Relaxed structures from a DFT study of Ti substituting for Si at the metastable form of the coincidence interface of C54 TiSi2(001) with N-terminated TiN(111)

They can include metastable forms and reference structures, such as a clean host or a free molecule. Learned potentials proposed many of the starting structures, and made any amorphous part.

A slab (N76Si79Ti98, net moment 1.5 μB), relaxed in r2SCAN with the first 59 atoms held:
253
Lattice="11.873 4.1324 0 2.3153 12.3972 0 0 0 33.23" pbc="T T F"
Ti 6.681 12.847 12.448
Ti 1.513 0.639 12.522
Ti 5.979 2.877 12.541
Ti 7.616 5.262 12.514
Ti 4.733 5.464 12.549
Ti 12.098 7.407 12.549
Ti 9.21 7.651 12.517
Ti 6.356 7.856 12.505
Ti 3.435 8.077 12.505
Ti 7.928 10.238 12.548
Ti 5.11 10.427 12.481
Ti 3.102 3.053 12.57
Ti 10.534 5.026 12.566
Ti 1.791 5.681 12.616
Ti 10.799 10.035 12.579
Ti 2.23 10.663 12.608
Ti 12.423 12.433 12.615
Ti 9.538 12.677 12.582
Ti 11.206 15.053 12.567
N 4.486 2.087 13.59
N 1.609 2.26 13.645
N 10.602 6.675 13.614
N 7.726 6.929 13.596
N 1.984 7.333 13.628
N 6.113 4.529 13.705
N 6.452 9.472 13.668
N 5.291 12.108 13.702
N 9.004 4.4 13.827
N 9.258 9.31 13.815
N 3.703 9.65 13.781
N 10.833 11.763 13.75
N 7.948 11.984 13.769
N 2.391 12.278 13.806
N 9.711 14.342 13.759
N 12.093 9.033 13.856
N 12.606 14.183 13.867
N 3.217 4.712 14.22
N 4.814 7.095 14.188
Si 4.128 8.533 15.147
Ti 4.155 11.219 15.131
Si 6.618 12.36 15.052
Ti 9.077 11.016 15.167
Si 8.97 5.514 15.3
Ti 6.744 7.011 15.324
Ti 11.276 15.274 15.314
Si 1.839 1.852 15.378
Ti 4.311 2.91 15.352
Si 6.627 4.293 15.409
Si 4.253 5.746 15.351
Ti 11.431 7.12 15.373
Si 9.136 8.355 15.383
Si 6.536 9.832 15.397
Si 11.361 12.067 15.446
Si 13.204 13.62 15.448
Si 9.004 14.188 15.393
Si 11.645 4.557 15.455
Ti 1.834 7.019 15.526
Si 11.561 9.672 15.485
Si 1.997 4.238 15.583
N 4.492 2.131 6.512
N 1.606 2.35 6.52
N 8.991 4.295 6.523
N 6.107 4.516 6.523
N 3.222 4.738 6.53
N 10.604 6.695 6.522
N 7.722 6.906 6.512
N 4.834 7.121 6.518
N 1.954 7.342 6.543
N 12.217 9.093 6.538
N 9.342 9.304 6.518
N 6.456 9.517 6.503
N 3.566 9.732 6.517
N 10.96 11.694 6.539
N 8.079 11.915 6.509
N 5.188 12.133 6.5
N 2.306 12.348 6.519
N 12.568 14.083 6.536
N 9.697 14.304 6.526
Ti 2.987 1.401 7.331
Ti 11.981 5.747 7.349
Ti 9.1 5.964 7.343
Ti 6.218 6.186 7.341
Ti 7.836 8.576 7.332
Ti 4.951 8.792 7.333
Ti 9.45 10.969 7.347
Ti 6.569 11.188 7.317
Ti 3.688 11.401 7.332
Ti 8.185 13.583 7.337
Ti 7.484 3.575 7.351
Ti 4.6 3.794 7.351
Ti 1.721 4.011 7.361
Ti 3.334 6.402 7.363
Ti 10.717 8.356 7.354
Ti 2.071 9.008 7.37
Ti 12.329 10.752 7.383
Ti 11.067 13.358 7.368
Ti 12.682 15.75 7.355
N 1.493 0.676 8.874
N 5.998 2.849 8.876
N 3.106 3.077 8.881
N 10.494 5.024 8.886
N 7.62 5.236 8.879
N 4.72 5.457 8.894
N 1.838 5.677 8.906
N 12.101 7.426 8.885
N 9.222 7.637 8.881
N 6.335 7.842 8.867
N 3.453 8.063 8.886
N 10.834 10.031 8.911
N 7.962 10.245 8.867
N 5.07 10.464 8.858
N 2.19 10.673 8.89
N 12.447 12.419 8.912
N 9.579 12.639 8.891
N 6.693 12.863 8.865
N 11.199 15.027 8.9
Ti 4.495 2.157 10.019
Ti 1.605 2.348 10.043
Ti 9 4.295 10.035
Ti 10.61 6.686 10.038
Ti 7.711 6.892 10.023
Ti 4.83 7.115 10.023
Ti 9.339 9.3 10.03
Ti 6.451 9.513 10.016
Ti 3.571 9.724 10.036
Ti 8.079 11.912 10.008
Ti 5.182 12.124 9.986
Ti 9.697 14.315 10.037
Ti 6.108 4.52 10.07
Ti 3.227 4.74 10.069
Ti 1.956 7.326 10.096
Ti 12.222 9.088 10.064
Ti 10.96 11.697 10.091
Ti 2.312 12.333 10.059
Ti 12.584 14.076 10.069
N 6.578 11.177 11.228
N 2.993 1.411 11.26
N 7.504 3.576 11.299
N 4.599 3.806 11.309
N 1.728 4.014 11.32
N 12.001 5.738 11.29
N 9.12 5.966 11.294
N 6.206 6.177 11.291
N 3.331 6.391 11.327
N 10.719 8.375 11.299
N 7.827 8.576 11.267
N 4.96 8.772 11.256
N 2.068 9.005 11.328
N 9.433 10.984 11.322
N 3.706 11.385 11.295
N 11.064 13.375 11.332
N 8.193 13.594 11.264
N 12.706 15.745 11.328
N 12.322 10.753 11.353
Ti 3.022 9.059 17.381
Ti 7.814 9.071 17.44
Si 7.787 11.813 17.416
Ti 10.165 13.201 17.434
Ti 5.476 13.251 17.371
Si 7.787 3.548 17.548
Ti 5.463 4.992 17.497
Ti 10.212 4.956 17.456
Si 5.421 7.715 17.493
Si 10.202 10.432 17.53
Si 5.45 10.569 17.469
Si 3.003 11.773 17.459
Si 12.568 14.672 17.52
Si 0.787 2.276 17.61
Si 5.506 2.251 17.582
Si 3.119 3.592 17.602
Si 3.148 6.329 17.571
Si 7.91 6.386 17.565
Si 10.183 7.668 17.574
Ti 12.628 9.091 17.646
Si 12.508 11.764 17.692
Ti 0.726 0.791 19.624
Si 3.136 2.184 19.648
Si 10.157 3.597 19.63
Si 10.232 6.336 19.639
Si 3.048 7.728 19.636
Ti 5.458 9.11 19.61
Si 3.137 10.455 19.586
Si 7.85 10.489 19.583
Si 5.394 11.849 19.573
Si 10.155 11.816 19.622
Ti 7.792 13.208 19.642
Si 10.202 14.596 19.649
Si 0.7 3.547 19.729
Si 5.441 3.562 19.686
Ti 3.11 4.969 19.724
Ti 7.828 4.959 19.684
Si 5.513 6.393 19.662
Si 7.772 7.71 19.67
Ti 10.21 9.081 19.686
Ti 12.563 13.249 19.679
Si 12.617 10.485 19.753
Si 11.398 5.687 21.739
Ti 6.61 11.163 21.718
Si 4.278 12.536 21.747
Ti 13.747 15.278 21.67
Ti 1.924 2.873 21.817
Ti 6.702 2.925 21.815
Si 9.091 4.288 21.786
Si 1.872 5.646 21.844
Si 6.59 5.633 21.841
Ti 4.227 7.003 21.788
Ti 9.044 7.033 21.772
Si 1.903 8.399 21.827
Si 11.407 8.451 21.845
Si 4.284 9.787 21.764
Si 8.938 9.777 21.781
Ti 11.352 11.159 21.822
Si 9.032 12.557 21.764
Si 6.569 13.871 21.831
Si 11.337 13.869 21.823
Si 4.32 4.235 21.883
Si 6.649 8.505 21.883
Si 11.418 4.251 23.697
Si 4.414 8.447 23.84
Si 13.635 14.018 23.821
Si 1.726 4.296 23.889
Si 4.372 5.634 23.903
Si 8.774 8.482 23.862
Ti 9.104 11.17 23.919
Si 6.672 12.442 23.907
Si 8.758 13.843 23.874
Ti 11.356 15.28 23.935
Si 1.789 1.377 23.962
Si 9.066 5.604 23.966
Ti 2.004 7.042 24.031
Ti 6.68 7.007 23.999
Ti 11.307 7.098 23.975
Si 11.573 9.785 23.985
Ti 4.158 11.176 23.963
Si 11.617 12.447 23.995
Ti 4.157 2.846 24.099
Si 6.862 4.437 24.125
Ti 6.563 9.871 24.297
Si 10.055 12.907 25.648
Si 3.059 9.149 25.743
Si 10.025 9.315 25.705
Si 2.876 4.968 25.826
Ti 11.03 5.141 25.884
Si 9.303 7.018 25.943
Si 1.537 2.72 25.97
Ti 6.63 2.776 26.045
Ti 5.477 13.067 25.999
Ti 12.39 13.911 26.016
Ti 5.442 5.193 26.099
Si 5.503 8.083 26.074
Si 8.859 3.903 26.385
Si 5.008 10.456 26.379
Si 4.14 3.01 26.724

A slab (N76Si80Ti97, net moment 1.5 μB), relaxed in r2SCAN with the first 59 atoms held:
253
Lattice="11.873 4.1324 0 2.3153 12.3972 0 0 0 33.23" pbc="T T F"
Ti 6.681 12.847 12.448
Ti 1.513 0.639 12.522
Ti 5.979 2.877 12.541
Ti 7.616 5.262 12.514
Ti 4.733 5.464 12.549
Ti 12.098 7.407 12.549
Ti 9.21 7.651 12.517
Ti 6.356 7.856 12.505
Ti 3.435 8.077 12.505
Ti 7.928 10.238 12.548
Ti 5.11 10.427 12.481
Ti 3.102 3.053 12.57
Ti 10.534 5.026 12.566
Ti 1.791 5.681 12.616
Ti 10.799 10.035 12.579
Ti 2.23 10.663 12.608
Ti 12.423 12.433 12.615
Ti 9.538 12.677 12.582
Ti 11.206 15.053 12.567
N 4.486 2.087 13.59
N 1.609 2.26 13.645
N 10.602 6.675 13.614
N 7.726 6.929 13.596
N 1.984 7.333 13.628
N 6.113 4.529 13.705
N 6.452 9.472 13.668
N 5.291 12.108 13.702
N 9.004 4.4 13.827
N 9.258 9.31 13.815
N 3.703 9.65 13.781
N 10.833 11.763 13.75
N 7.948 11.984 13.769
N 2.391 12.278 13.806
N 9.711 14.342 13.759
N 12.093 9.033 13.856
N 12.606 14.183 13.867
N 3.217 4.712 14.22
N 4.814 7.095 14.188
Si 4.128 8.533 15.147
Ti 4.155 11.219 15.131
Si 6.618 12.36 15.052
Ti 9.077 11.016 15.167
Si 8.97 5.514 15.3
Ti 6.744 7.011 15.324
Ti 11.276 15.274 15.314
Si 1.839 1.852 15.378
Ti 4.311 2.91 15.352
Si 6.627 4.293 15.409
Si 4.253 5.746 15.351
Ti 11.431 7.12 15.373
Si 9.136 8.355 15.383
Si 6.536 9.832 15.397
Si 11.361 12.067 15.446
Si 13.204 13.62 15.448
Si 9.004 14.188 15.393
Si 11.645 4.557 15.455
Ti 1.834 7.019 15.526
Si 11.561 9.672 15.485
Si 1.997 4.238 15.583
N 4.492 2.131 6.512
N 1.606 2.35 6.52
N 8.991 4.295 6.523
N 6.107 4.516 6.523
N 3.222 4.738 6.53
N 10.604 6.695 6.522
N 7.722 6.906 6.512
N 4.834 7.121 6.518
N 1.954 7.342 6.543
N 12.217 9.093 6.538
N 9.342 9.304 6.518
N 6.456 9.517 6.503
N 3.566 9.732 6.517
N 10.96 11.694 6.539
N 8.079 11.915 6.509
N 5.188 12.133 6.5
N 2.306 12.348 6.519
N 12.568 14.083 6.536
N 9.697 14.304 6.526
Ti 2.987 1.401 7.331
Ti 11.981 5.747 7.349
Ti 9.1 5.964 7.343
Ti 6.218 6.186 7.342
Ti 7.836 8.576 7.332
Ti 4.951 8.792 7.333
Ti 9.45 10.969 7.347
Ti 6.569 11.188 7.317
Ti 3.688 11.401 7.332
Ti 8.185 13.583 7.337
Ti 7.484 3.575 7.351
Ti 4.6 3.794 7.351
Ti 1.721 4.011 7.361
Ti 3.334 6.402 7.363
Ti 10.717 8.356 7.354
Ti 2.071 9.008 7.37
Ti 12.33 10.752 7.383
Ti 11.067 13.358 7.368
Ti 12.682 15.75 7.355
N 1.493 0.676 8.874
N 5.998 2.849 8.876
N 3.106 3.077 8.881
N 10.494 5.024 8.886
N 7.62 5.236 8.879
N 4.721 5.457 8.894
N 1.838 5.677 8.906
N 12.101 7.426 8.886
N 9.222 7.636 8.881
N 6.335 7.842 8.867
N 3.453 8.063 8.886
N 10.834 10.031 8.911
N 7.962 10.245 8.867
N 5.07 10.464 8.858
N 2.19 10.673 8.89
N 12.447 12.419 8.912
N 9.579 12.639 8.891
N 6.693 12.863 8.865
N 11.199 15.027 8.9
Ti 4.495 2.157 10.019
Ti 1.605 2.348 10.043
Ti 9 4.295 10.035
Ti 10.61 6.686 10.038
Ti 7.711 6.892 10.023
Ti 4.83 7.116 10.023
Ti 9.339 9.3 10.03
Ti 6.451 9.513 10.016
Ti 3.571 9.724 10.036
Ti 8.079 11.912 10.008
Ti 5.182 12.124 9.986
Ti 9.697 14.315 10.037
Ti 6.108 4.52 10.07
Ti 3.227 4.74 10.069
Ti 1.956 7.326 10.096
Ti 12.222 9.089 10.064
Ti 10.96 11.697 10.091
Ti 2.312 12.333 10.06
Ti 12.584 14.076 10.069
N 6.578 11.177 11.229
N 2.993 1.411 11.26
N 7.504 3.575 11.299
N 4.599 3.806 11.309
N 1.727 4.014 11.32
N 12.001 5.738 11.29
N 9.12 5.966 11.294
N 6.206 6.178 11.291
N 3.331 6.391 11.327
N 10.719 8.375 11.299
N 7.827 8.576 11.267
N 4.96 8.772 11.256
N 2.069 9.005 11.328
N 9.433 10.984 11.322
N 3.706 11.385 11.295
N 11.064 13.375 11.332
N 8.192 13.594 11.264
N 12.706 15.745 11.328
N 12.322 10.753 11.353
Ti 3.024 9.06 17.381
Ti 7.815 9.076 17.433
Si 7.788 11.818 17.414
Ti 10.167 13.203 17.436
Ti 5.475 13.252 17.371
Si 7.787 3.541 17.55
Ti 5.463 4.987 17.495
Ti 10.213 4.958 17.458
Si 5.426 7.712 17.492
Si 10.204 10.435 17.532
Si 5.449 10.573 17.468
Si 3.003 11.779 17.457
Si 12.567 14.672 17.521
Si 5.505 2.248 17.585
Si 0.788 2.279 17.61
Si 3.119 3.59 17.601
Si 3.148 6.327 17.568
Si 7.91 6.378 17.554
Si 10.186 7.669 17.575
Ti 12.629 9.091 17.646
Si 12.51 11.764 17.693
Ti 0.722 0.796 19.624
Si 3.136 2.185 19.648
Si 10.155 3.593 19.63
Si 10.238 6.337 19.646
Si 3.043 7.727 19.627
Si 7.808 7.708 19.637
Ti 5.451 9.112 19.598
Si 3.117 10.463 19.577
Si 7.849 10.497 19.578
Si 10.155 11.82 19.626
Si 5.391 11.856 19.575
Ti 7.795 13.206 19.65
Si 0.7 3.548 19.732
Si 5.447 3.556 19.692
Ti 3.111 4.966 19.718
Ti 7.833 4.954 19.677
Si 5.514 6.379 19.652
Ti 10.212 9.085 19.69
Ti 12.556 13.247 19.681
Si 10.202 14.597 19.662
Si 12.612 10.481 19.754
Si 4.219 9.766 21.722
Ti 6.602 11.154 21.716
Si 4.274 12.544 21.738
Ti 13.75 15.284 21.678
Si 4.264 1.499 21.83
Ti 1.926 2.878 21.819
Ti 6.696 2.91 21.843
Si 9.09 4.286 21.778
Si 1.876 5.65 21.838
Si 6.59 5.611 21.832
Si 11.399 5.679 21.752
Ti 4.242 7.007 21.767
Ti 9.036 7.045 21.773
Si 1.908 8.397 21.82
Si 6.666 8.432 21.764
Si 8.956 9.794 21.772
Ti 11.355 11.163 21.827
Si 9.036 12.545 21.78
Si 11.329 13.862 21.835
Si 4.322 4.248 21.877
Si 11.399 8.455 21.86
Si 11.437 4.245 23.73
Si 4.414 8.394 23.822
Si 13.658 14.011 23.819
Si 1.739 4.317 23.897
Si 9.093 5.603 23.933
Si 4.372 5.664 23.899
Ti 6.692 7.037 23.941
Si 8.814 8.511 23.879
Si 6.626 9.782 23.949
Ti 4.226 11.155 23.889
Si 6.593 12.443 23.89
Si 8.7 13.772 23.891
Ti 11.377 15.287 23.936
Si 1.788 1.366 23.978
Ti 1.979 7.038 24.025
Ti 11.332 7.09 23.978
Si 11.572 9.79 23.995
Ti 8.998 11.137 23.953
Si 11.599 12.451 24.012
Ti 4.14 2.895 24.097
Si 6.885 4.473 24.114
Si 3.226 9.297 25.69
Si 10.062 9.31 25.716
Si 10.035 12.886 25.668
Si 2.908 5.069 25.823
Si 1.558 2.77 25.944
Ti 10.936 5.188 25.887
Si 9.174 7.059 25.893
Ti 6.61 2.774 25.976
Si 5.595 10.526 26.015
Ti 5.574 13.201 25.998
Ti 12.413 13.951 25.999
Ti 5.497 5.231 26.093
Si 5.388 7.973 26.055
Si 8.778 3.96 26.36
Si 4.173 3.117 26.733

A slab (N76Si79Ti98, net moment 2.3 μB), relaxed in r2SCAN with the first 59 atoms held:
253
Lattice="11.873 4.1324 0 2.3153 12.3972 0 0 0 33.23" pbc="T T F"
Ti 6.681 12.847 12.448
Ti 1.513 0.639 12.522
Ti 5.979 2.877 12.541
Ti 7.616 5.262 12.514
Ti 4.733 5.464 12.549
Ti 12.098 7.407 12.549
Ti 9.21 7.651 12.517
Ti 6.356 7.856 12.505
Ti 3.435 8.077 12.505
Ti 7.928 10.238 12.548
Ti 5.11 10.427 12.481
Ti 3.102 3.053 12.57
Ti 10.534 5.026 12.566
Ti 1.791 5.681 12.616
Ti 10.799 10.035 12.579
Ti 2.23 10.663 12.608
Ti 12.423 12.433 12.615
Ti 9.538 12.677 12.582
Ti 11.206 15.053 12.567
N 4.486 2.087 13.59
N 1.609 2.26 13.645
N 10.602 6.675 13.614
N 7.726 6.929 13.596
N 1.984 7.333 13.628
N 6.113 4.529 13.705
N 6.452 9.472 13.668
N 5.291 12.108 13.702
N 9.004 4.4 13.827
N 9.258 9.31 13.815
N 3.703 9.65 13.781
N 10.833 11.763 13.75
N 7.948 11.984 13.769
N 2.391 12.278 13.806
N 9.711 14.342 13.759
N 12.093 9.033 13.856
N 12.606 14.183 13.867
N 3.217 4.712 14.22
N 4.814 7.095 14.188
Si 4.128 8.533 15.147
Ti 4.155 11.219 15.131
Si 6.618 12.36 15.052
Ti 9.077 11.016 15.167
Si 8.97 5.514 15.3
Ti 6.744 7.011 15.324
Ti 11.276 15.274 15.314
Si 1.839 1.852 15.378
Ti 4.311 2.91 15.352
Si 6.627 4.293 15.409
Si 4.253 5.746 15.351
Ti 11.431 7.12 15.373
Si 9.136 8.355 15.383
Si 6.536 9.832 15.397
Si 11.361 12.067 15.446
Si 13.204 13.62 15.448
Si 9.004 14.188 15.393
Si 11.645 4.557 15.455
Ti 1.834 7.019 15.526
Si 11.561 9.672 15.485
Si 1.997 4.238 15.583
N 4.492 2.131 6.512
N 1.606 2.35 6.519
N 8.991 4.295 6.522
N 6.107 4.516 6.523
N 3.222 4.738 6.53
N 10.604 6.695 6.521
N 7.722 6.906 6.512
N 4.834 7.121 6.518
N 1.953 7.342 6.542
N 12.217 9.093 6.538
N 9.342 9.304 6.518
N 6.455 9.517 6.503
N 3.566 9.732 6.517
N 10.96 11.694 6.539
N 8.079 11.915 6.509
N 5.188 12.133 6.5
N 2.306 12.348 6.519
N 12.568 14.083 6.536
N 9.697 14.304 6.526
Ti 2.987 1.402 7.331
Ti 11.981 5.747 7.349
Ti 9.1 5.964 7.343
Ti 6.218 6.186 7.342
Ti 7.836 8.576 7.332
Ti 4.951 8.792 7.333
Ti 9.45 10.969 7.347
Ti 6.569 11.188 7.317
Ti 3.688 11.401 7.332
Ti 8.185 13.583 7.337
Ti 7.484 3.575 7.351
Ti 4.6 3.795 7.351
Ti 1.721 4.011 7.361
Ti 3.333 6.402 7.363
Ti 10.717 8.356 7.354
Ti 2.071 9.008 7.37
Ti 12.329 10.752 7.383
Ti 11.067 13.358 7.368
Ti 12.682 15.75 7.355
N 1.493 0.676 8.874
N 5.997 2.849 8.875
N 3.105 3.077 8.881
N 10.494 5.024 8.886
N 7.62 5.236 8.879
N 4.72 5.457 8.894
N 1.838 5.677 8.906
N 12.101 7.426 8.885
N 9.222 7.636 8.881
N 6.335 7.842 8.867
N 3.452 8.063 8.886
N 10.834 10.031 8.91
N 7.962 10.245 8.867
N 5.069 10.464 8.858
N 2.19 10.673 8.89
N 12.447 12.419 8.912
N 9.579 12.639 8.891
N 6.692 12.863 8.865
N 11.199 15.027 8.9
Ti 4.495 2.157 10.019
Ti 1.605 2.348 10.043
Ti 9 4.295 10.035
Ti 10.609 6.686 10.037
Ti 7.711 6.892 10.023
Ti 4.83 7.116 10.024
Ti 9.338 9.3 10.03
Ti 6.451 9.513 10.016
Ti 3.571 9.724 10.036
Ti 8.079 11.912 10.008
Ti 5.183 12.124 9.986
Ti 9.697 14.315 10.036
Ti 6.108 4.52 10.07
Ti 3.227 4.74 10.069
Ti 1.955 7.326 10.095
Ti 12.222 9.088 10.065
Ti 10.96 11.697 10.091
Ti 2.312 12.333 10.059
Ti 12.584 14.076 10.069
N 6.578 11.177 11.228
N 2.993 1.411 11.26
N 7.504 3.576 11.299
N 4.599 3.806 11.309
N 1.727 4.014 11.32
N 12.001 5.738 11.29
N 9.12 5.966 11.294
N 6.207 6.177 11.291
N 3.331 6.391 11.327
N 10.719 8.375 11.299
N 7.827 8.576 11.267
N 4.96 8.772 11.255
N 2.068 9.005 11.328
N 9.433 10.983 11.322
N 3.706 11.385 11.294
N 11.063 13.375 11.332
N 8.192 13.595 11.264
N 12.706 15.745 11.328
N 12.322 10.753 11.353
Ti 3.026 9.071 17.387
Ti 7.818 9.078 17.441
Si 7.787 11.81 17.428
Ti 5.476 13.248 17.377
Ti 10.171 13.2 17.433
Si 7.792 3.546 17.537
Ti 5.46 4.987 17.478
Ti 10.215 4.958 17.471
Si 5.431 7.723 17.487
Si 10.206 10.434 17.535
Si 5.457 10.583 17.479
Si 3.004 11.791 17.475
Si 12.574 14.693 17.534
Si 5.506 2.235 17.577
Si 0.784 2.261 17.618
Si 3.118 3.583 17.59
Si 3.151 6.335 17.554
Si 7.914 6.376 17.554
Si 10.184 7.664 17.593
Ti 12.63 9.086 17.641
Si 12.513 11.766 17.683
Si 3.123 2.19 19.642
Si 5.518 6.373 19.61
Si 3.04 7.738 19.619
Si 7.843 7.697 19.641
Ti 5.447 9.123 19.603
Si 3.104 10.488 19.608
Si 7.877 10.492 19.615
Si 10.147 11.818 19.632
Si 5.381 11.852 19.605
Si 10.224 14.607 19.636
Ti 0.725 0.797 19.664
Si 0.693 3.542 19.728
Si 5.453 3.567 19.654
Si 10.134 3.598 19.692
Ti 7.852 4.947 19.667
Ti 3.114 4.971 19.684
Si 10.247 6.341 19.684
Ti 10.213 9.089 19.707
Si 12.607 10.483 19.729
Ti 7.807 13.206 19.661
Ti 12.564 13.246 19.666
Ti 4.266 7.019 21.719
Si 6.675 8.425 21.712
Ti 6.613 11.16 21.749
Si 4.233 1.513 21.791
Ti 1.921 2.867 21.811
Ti 6.668 2.866 21.773
Si 4.297 4.218 21.808
Si 6.63 5.646 21.755
Si 11.373 5.628 21.812
Si 1.901 5.678 21.788
Ti 9.029 7.027 21.84
Si 1.906 8.432 21.818
Si 4.243 9.84 21.755
Ti 11.363 11.15 21.802
Si 4.275 12.547 21.836
Si 9.041 12.528 21.828
Si 11.323 13.842 21.783
Ti 13.742 15.303 21.764
Si 9.047 4.387 21.944
Si 11.415 8.448 21.852
Si 8.973 9.714 21.874
Si 4.291 8.429 23.715
Si 1.868 4.378 23.848
Si 6.861 4.429 23.835
Si 4.392 5.621 23.805
Si 6.799 9.693 23.838
Si 11.231 4.331 23.89
Ti 6.57 7.094 23.872
Si 11.643 9.805 23.95
Si 6.611 12.548 23.875
Si 13.693 14.021 23.88
Ti 11.328 15.153 23.905
Si 1.838 1.413 24.01
Ti 2.029 7.052 23.992
Ti 11.55 7.088 23.958
Ti 4.269 11.162 24.042
Si 11.615 12.409 23.955
Si 8.744 13.849 23.964
Ti 4.273 2.93 24.052
Si 8.957 8.205 24.135
Ti 8.973 11.101 24.051
Ti 9.019 5.573 24.785
Si 3.119 8.935 25.683
Si 10.186 9.501 25.738
Si 10.075 12.926 25.661
Si 3.107 5.124 25.844
Si 5.577 8.734 25.768
Si 1.851 3.053 25.925
Ti 7.195 3.066 25.933
Ti 5.711 5.32 25.911
Si 6.546 10.972 25.886
Ti 12 5.306 26.047
Ti 12.517 13.581 26.017
Ti 5.619 13.342 26.067
Si 9.863 3.655 26.227
Si 10.29 7.248 26.25
Si 4.557 3.163 26.648
